Relaxed crystal structures

Ta2CoRu (Fm-3m), relaxed in r2SCAN:
{"group": "Fm-3m", "cell": {"a": 6.242}, "sites": [["Ta", "8c", 0.25, 0.25, 0.25], ["Co", "4a", 0, 0, 0], ["Ru", "4b", 0.5, 0.5, 0.5]]}

WCo2Ru (Cmcm), relaxed in r2SCAN:
{"group": "Cmcm", "cell": {"a": 5.252, "b": 9.002, "c": 4.209}, "sites": [["W", "4c", 0, 0.3359, 0.25], ["Ru", "4c", 0, 0.8391, 0.25], ["Co", "8g", 0.2474, 0.0812, 0.25]]}

TaCo2Ru (P4/mmm), relaxed in r2SCAN:
{"group": "P4/mmm", "cell": {"a": 3.773, "c": 3.68}, "sites": [["Ta", "1a", 0, 0, 0], ["Ru", "1c", 0.5, 0.5, 0], ["Co", "2e", 0, 0.5, 0.5]]}

W2Co3Ru3 (P-6m2), relaxed in r2SCAN:
{"group": "P-6m2", "cell": {"a": 5.349, "c": 4.202}, "sites": [["W", "1c", "1/3", "2/3", 0], ["W", "1f", "2/3", "1/3", 0.5], ["Co", "3j", 0.8306, 0.1694, 0], ["Ru", "3k", 0.1619, 0.8381, 0.5]]}

W2Co3Ru3 (Pm), relaxed in r2SCAN:
{"group": "Pm", "cell": {"a": 5.276, "b": 4.242, "c": 5.3, "beta": 119.72}, "sites": [["W", "1a", 0.3333, 0, 0.6667], ["Co", "1a", 0.834, 0, 0.1622], ["Co", "1a", 0.8389, 0, 0.6698], ["Ru", "1a", 0.3279, 0, 0.1526], ["W", "1b", 0.674, 0.5, 0.3372], ["Co", "1b", 0.1626, 0.5, 0.8315], ["Ru", "1b", 0.1616, 0.5, 0.3251], ["Ru", "1b", 0.6789, 0.5, 0.835]]}

ScCoRu (P4122), relaxed in r2SCAN:
{"group": "P4_122", "cell": {"a": 5.071, "c": 6.983}, "sites": [["Co", "4a", 0, 0.2363, 0], ["Ru", "4b", 0.5, 0.2408, 0], ["Sc", "4c", 0.2512, 0.2512, 0.375]]}

VCo2Ru (Cmcm), relaxed in r2SCAN:
{"group": "Cmcm", "cell": {"a": 5.13, "b": 8.869, "c": 4.154}, "sites": [["V", "4c", 0, 0.3368, 0.25], ["Ru", "4c", 0, 0.8355, 0.25], ["Co", "8g", 0.2483, 0.0823, 0.25]]}

Tc2CoRu (Cmcm), relaxed in r2SCAN:
{"group": "Cmcm", "cell": {"a": 5.289, "b": 9.237, "c": 4.228}, "sites": [["Co", "4c", 0, 0.3338, 0.25], ["Ru", "4c", 0, 0.8315, 0.25], ["Tc", "8g", 0.2547, 0.0847, 0.25]]}

Tc2CoRu (Pmmn), relaxed in r2SCAN:
{"group": "Pmmn", "origin": 2, "cell": {"a": 5.295, "b": 4.233, "c": 4.62}, "sites": [["Co", "2a", 0.25, 0.25, 0.6699], ["Ru", "2b", 0.25, 0.75, 0.3396], ["Tc", "4f", 0.0006, 0.25, 0.1702]]}
